Relaxed surfaces of NiZn2 (P-3m1)

Miller indices refer to the conventional cell with roughly a = 4.1 Å, c = 2.5 Å. A slab's termination, or an adsorbate's site, needn't be the most stable one. Unless it was free, the lattice is the bulk crystal's, which may come from another functional.

A (01-11) slab with O added as an adsorbate (12 Ni, 1 O and 24 Zn atoms), relaxed in RPBE with the first 18 atoms held:
37
Lattice="-6.2436 4.4766 0 -6.2436 -4.4766 0 0 0 20.4587" pbc="T T F"
Zn -8.325 -1.394 5.534
Zn -4.162 -1.394 5.534
Zn -6.244 3.083 5.534
Zn -10.406 0.154 5.569
Zn -6.244 0.154 5.569
Zn -2.081 0.154 5.569
Ni -6.244 -2.855 5.967
Ni -8.325 1.622 5.967
Ni -4.162 1.622 5.967
Zn -8.325 -2.798 7.763
Zn -4.162 -2.798 7.763
Zn -6.244 1.678 7.763
Zn -6.244 -4.315 7.95
Zn -8.325 0.162 7.95
Zn -4.162 0.162 7.95
Ni -10.406 -1.343 8.011
Ni -6.244 -1.343 8.011
Ni -2.081 -1.343 8.011
Zn -8.247 -1.29 9.928
Zn -4.24 -1.29 9.928
Ni -6.244 0.32 9.891
Ni -10.366 0.243 9.972
Ni -2.121 0.243 9.972
Zn -6.244 3.204 9.994
Zn -6.244 -2.905 10.311
Zn -8.344 1.775 10.33
Zn -4.143 1.775 10.33
Ni -6.244 1.584 11.925
Ni -8.348 -2.544 12.023
Ni -4.139 -2.544 12.023
Zn -6.244 -1.016 12.203
Zn -8.83 -0.041 12.282
Zn -3.657 -0.041 12.282
Zn -6.244 -4.063 12.583
Zn -8.258 2.534 13.14
Zn -4.229 2.534 13.14
O -6.244 3.028 13.35

A (01-11) slab with O added as an adsorbate (12 Ni, 1 O and 24 Zn atoms), relaxed in RPBE with the first 18 atoms held:
37
Lattice="-6.2436 4.4766 0 -6.2436 -4.4766 0 0 0 20.4587" pbc="T T F"
Zn -8.325 -1.394 5.534
Zn -4.162 -1.394 5.534
Zn -6.244 3.083 5.534
Zn -10.406 0.154 5.569
Zn -6.244 0.154 5.569
Zn -2.081 0.154 5.569
Ni -6.244 -2.855 5.967
Ni -8.325 1.622 5.967
Ni -4.162 1.622 5.967
Zn -8.325 -2.798 7.763
Zn -4.162 -2.798 7.763
Zn -6.244 1.678 7.763
Zn -6.244 -4.315 7.95
Zn -8.325 0.162 7.95
Zn -4.162 0.162 7.95
Ni -10.406 -1.343 8.011
Ni -6.244 -1.343 8.011
Ni -2.081 -1.343 8.011
Zn -8.325 -1.292 9.931
Ni -10.378 0.27 9.87
Ni -6.271 0.27 9.87
Ni -2.081 0.334 9.871
Zn -4.167 -1.202 10.105
Zn -6.239 3.275 10.105
Zn -8.325 1.792 10.243
Zn -6.228 -2.819 10.336
Zn -4.178 1.658 10.336
Ni -4.219 -2.88 12
Ni -8.325 -2.478 11.982
Ni -6.187 1.597 12
Zn -10.746 -0.943 12.326
Zn -5.903 -0.943 12.326
Zn -8.325 0.163 12.294
Zn -2.081 -1.424 12.588
Zn -6.311 -3.557 13.118
Zn -4.095 0.92 13.118
O -2.081 0.456 13.305

A (01-11) slab (12 Ni and 24 Zn atoms), relaxed in RPBE with the first 18 atoms held:
36
Lattice="-6.2436 4.4766 0 -6.2436 -4.4766 0 0 0 20.4587" pbc="T T F"
Zn -8.325 -1.394 5.534
Zn -4.162 -1.394 5.534
Zn -6.244 3.083 5.534
Zn -10.406 0.154 5.569
Zn -6.244 0.154 5.569
Zn -2.081 0.154 5.569
Ni -6.244 -2.855 5.967
Ni -8.325 1.622 5.967
Ni -4.162 1.622 5.967
Zn -8.325 -2.798 7.763
Zn -4.162 -2.798 7.763
Zn -6.244 1.678 7.763
Zn -6.244 -4.315 7.95
Zn -8.325 0.162 7.95
Zn -4.162 0.162 7.95
Ni -10.406 -1.343 8.011
Ni -6.244 -1.343 8.011
Ni -2.081 -1.343 8.011
Ni -6.244 0.236 9.927
Zn -8.353 -1.237 10.005
Zn -4.134 -1.237 10.005
Ni -10.428 0.275 9.964
Ni -2.059 0.275 9.964
Zn -6.244 3.222 10.027
Zn -6.244 -2.72 10.19
Zn -8.319 1.692 10.194
Zn -4.168 1.692 10.194
Ni -8.323 -2.673 11.999
Ni -4.165 -2.673 11.999
Ni -6.244 1.695 11.983
Zn -6.244 -4.144 12.372
Zn -10.443 -1.272 12.389
Zn -2.044 -1.272 12.389
Zn -6.244 -1.178 12.363
Zn -8.378 0.285 12.418
Zn -4.11 0.285 12.418

A (01-11) slab with CO added as an adsorbate (1 C, 12 Ni, 1 O and 24 Zn atoms), relaxed in RPBE with the first 18 atoms held:
38
Lattice="-6.2436 4.4766 0 -6.2436 -4.4766 0 0 0 20.4587" pbc="T T F"
Zn -8.325 -1.394 5.534
Zn -4.162 -1.394 5.534
Zn -6.244 3.083 5.534
Zn -10.406 0.154 5.569
Zn -6.244 0.154 5.569
Zn -2.081 0.154 5.569
Ni -6.244 -2.855 5.967
Ni -8.325 1.622 5.967
Ni -4.162 1.622 5.967
Zn -8.325 -2.798 7.763
Zn -4.162 -2.798 7.763
Zn -6.244 1.678 7.763
Zn -6.244 -4.315 7.95
Zn -8.325 0.162 7.95
Zn -4.162 0.162 7.95
Ni -10.406 -1.343 8.011
Ni -6.244 -1.343 8.011
Ni -2.081 -1.343 8.011
Zn -8.544 -1.352 9.921
Ni -6.363 0.226 9.935
Ni -1.954 0.227 9.935
Ni -10.404 0.43 9.9
Zn -6.018 3.124 9.921
Zn -4.157 -1.321 9.993
Zn -6.303 -2.594 10.334
Zn -8.258 1.88 10.334
Zn -4.159 1.33 10.467
Ni -8.346 -2.652 12.006
Ni -6.213 1.824 12.007
Ni -4.157 -2.858 12.149
Zn -10.401 -0.979 12.125
Zn -8.085 0.064 12.185
Zn -0.229 0.066 12.184
Zn -5.635 -0.73 12.275
Zn -2.678 -0.731 12.276
Zn -4.157 1.239 13.34
C -4.156 -2.841 13.917
O -4.155 -2.844 15.081

A (01-11) slab (12 Ni and 24 Zn atoms), relaxed in RPBE with the first 18 atoms held:
36
Lattice="-6.2436 4.4766 0 -6.2436 -4.4766 0 0 0 20.4587" pbc="T T F"
Zn -8.325 -1.394 5.534
Zn -4.162 -1.394 5.534
Zn -6.244 3.083 5.534
Zn -10.406 0.154 5.569
Zn -6.244 0.154 5.569
Zn -2.081 0.154 5.569
Ni -6.244 -2.855 5.967
Ni -8.325 1.622 5.967
Ni -4.162 1.622 5.967
Zn -8.325 -2.798 7.763
Zn -4.162 -2.798 7.763
Zn -6.244 1.678 7.763
Zn -6.244 -4.315 7.95
Zn -8.325 0.162 7.95
Zn -4.162 0.162 7.95
Ni -10.406 -1.343 8.011
Ni -6.244 -1.343 8.011
Ni -2.081 -1.343 8.011
Zn -8.523 -1.352 9.928
Ni -10.405 0.369 9.876
Zn -6.042 3.125 9.928
Zn -4.16 -1.281 9.974
Ni -6.358 0.227 9.961
Ni -1.964 0.227 9.961
Zn -6.294 -2.606 10.324
Zn -8.271 1.87 10.324
Zn -4.161 1.359 10.489
Ni -4.16 -2.843 11.948
Ni -8.334 -2.646 12.018
Ni -6.23 1.831 12.018
Zn -10.404 -0.963 12.196
Zn -8.093 0.089 12.219
Zn -0.228 0.089 12.219
Zn -5.633 -0.809 12.334
Zn -2.688 -0.809 12.334
Zn -4.16 1.191 13.315
